Relaxed structures: F-43m InP(110) on Pna21 BiInO3(010)

2 cells of InP(110) on 1 of BiInO3(010), with [001] along [100]; the film is strained by +1.5% and +0.0% in the plane and −0.6% along its normal. The learned potential PET-MAD placed the film on the substrate, for up to three pairs of terminations. DFT then relaxed up to 6 Å on each side of the interface, with the rest of the substrate held and the rest of the film rigid, and the same atoms of each slab alone.

The interface (14 Bi, 36 In, 42 O and 22 P atoms), relaxed in r2SCAN+rVV10:
114
Lattice="5.9716 0 0 0 8.3225 0 0 0 56" pbc="T T F"
O 4.521 7.03 7.492
O 4.237 1.939 7.635
O 5.772 4.326 8.011
Bi 3.586 3.946 8.195
Bi 3.062 8.303 8.161
In 0.108 2.243 8.607
In 0.149 6.371 8.555
O 0.465 0.245 9.19
O 2.163 6.227 9.15
O 1.917 2.888 9.414
O 4.623 3.124 10.082
O 3.402 0.262 10.339
O 5.121 6.324 10.463
In 3.037 6.462 11.093
Bi 5.676 0.025 11.233
In 2.985 2.256 11.152
Bi 0.399 4.254 11.212
O 2.676 4.474 11.85
O 0.992 2.202 12.057
O 1.297 7.114 12.253
O 4.215 7.118 12.872
O 3.966 2.22 13.069
O 5.694 4.45 13.323
Bi 2.635 0.013 13.973
In 5.971 2.306 13.968
Bi 3.336 4.175 13.959
In 0.001 6.467 13.964
O 0.278 0.289 14.609
O 2.005 6.381 14.864
O 1.757 2.957 15.06
O 4.743 2.957 15.681
O 4.991 6.381 15.878
O 3.264 0.289 16.132
Bi 5.621 0.013 16.768
In 2.985 2.306 16.773
Bi 0.35 4.175 16.783
In 2.987 6.467 16.777
O 2.708 4.45 17.419
O 0.981 2.22 17.673
O 1.229 7.118 17.869
O 4.215 7.118 18.491
O 3.966 2.22 18.687
O 5.694 4.45 18.942
Bi 2.635 0.013 19.592
In 5.971 2.306 19.587
Bi 3.336 4.175 19.577
In 0.001 6.467 19.583
O 0.278 0.289 20.228
O 2.005 6.381 20.482
O 1.757 2.957 20.679
O 4.687 2.957 21.308
O 4.997 6.376 21.495
O 3.323 0.304 21.687
Bi 5.566 0.087 22.349
In 2.915 2.308 22.44
Bi 0.275 4.188 22.358
In 2.99 6.435 22.384
O 0.869 2.214 23.213
O 2.606 4.462 23.189
O 1.422 7.336 23.561
O 4.223 7.106 24.041
O 3.82 1.882 24.287
O 5.483 4.425 24.381
In 5.783 2.261 25.08
In 5.936 6.403 25.087
Bi 2.682 8.121 25.301
Bi 3.013 4.265 25.385
O 0.434 0.257 25.732
O 1.894 6.092 25.904
O 1.328 3.218 26.223
P 4.593 2.222 27.626
P 4.855 6.211 27.56
In 0.034 0.149 27.855
In 0.314 4.097 27.897
In 3.315 6.306 29.608
P 1.837 0.067 29.653
In 3.278 2.161 29.767
P 1.866 4.245 29.838
P 4.783 6.335 31.733
In 0.358 0.046 31.762
P 4.838 2.129 31.785
In 0.282 4.256 31.824
P 1.834 0.07 33.843
In 3.321 2.15 33.843
P 1.834 4.231 33.843
In 3.321 6.311 33.843
In 0.336 0.07 35.913
P 4.82 2.151 35.912
In 0.336 4.231 35.913
P 4.82 6.312 35.912
P 1.834 0.07 37.981
In 3.321 2.15 37.982
P 1.834 4.231 37.981
In 3.321 6.311 37.982
In 0.336 0.07 40.051
P 4.82 2.151 40.051
In 0.336 4.231 40.051
P 4.82 6.312 40.051
P 1.834 0.07 42.12
In 3.321 2.15 42.121
P 1.834 4.231 42.12
In 3.321 6.311 42.121
In 0.315 0.074 44.153
P 4.79 2.154 44.212
In 0.315 4.235 44.153
P 4.79 6.315 44.212
P 1.83 0.074 46.238
P 1.83 4.235 46.238
In 3.306 2.155 46.332
In 3.306 6.316 46.332
In 5.89 0.076 47.871
In 5.89 4.237 47.871
P 4.653 2.155 48.527
P 4.653 6.316 48.527

The strained slab of F-43m InP(110) alone (22 In and 22 P atoms), relaxed in r2SCAN+rVV10:
44
Lattice="5.9716 0 0 0 8.3225 0 0 0 34.56" pbc="T T F"
P 4.64 2.152 6.718
P 4.64 6.313 6.719
In 5.879 0.071 7.384
In 5.879 4.233 7.384
In 3.312 2.151 8.914
In 3.312 6.313 8.914
P 1.827 0.071 9.02
P 1.827 4.232 9.02
P 4.785 2.151 11.048
P 4.785 6.312 11.048
In 0.31 0.07 11.1
In 0.31 4.232 11.1
P 1.829 0.069 13.141
In 3.316 2.149 13.141
P 1.829 4.23 13.141
In 3.316 6.31 13.141
In 0.33 0.068 15.21
P 4.815 2.149 15.21
In 0.33 4.229 15.21
P 4.815 6.311 15.21
P 1.829 0.069 17.279
In 3.316 2.149 17.28
P 1.829 4.23 17.279
In 3.316 6.31 17.28
In 0.33 0.068 19.349
P 4.815 2.149 19.349
In 0.33 4.229 19.349
P 4.815 6.311 19.349
P 1.829 0.069 21.418
In 3.316 2.149 21.419
P 1.829 4.23 21.418
In 3.316 6.31 21.419
In 0.31 0.073 23.451
P 4.785 2.153 23.51
In 0.31 4.234 23.451
P 4.785 6.314 23.51
P 1.824 0.072 25.536
P 1.824 4.234 25.536
In 3.301 2.153 25.63
In 3.301 6.314 25.63
In 5.884 0.075 27.169
In 5.884 4.236 27.169
P 4.648 2.154 27.825
P 4.648 6.315 27.825
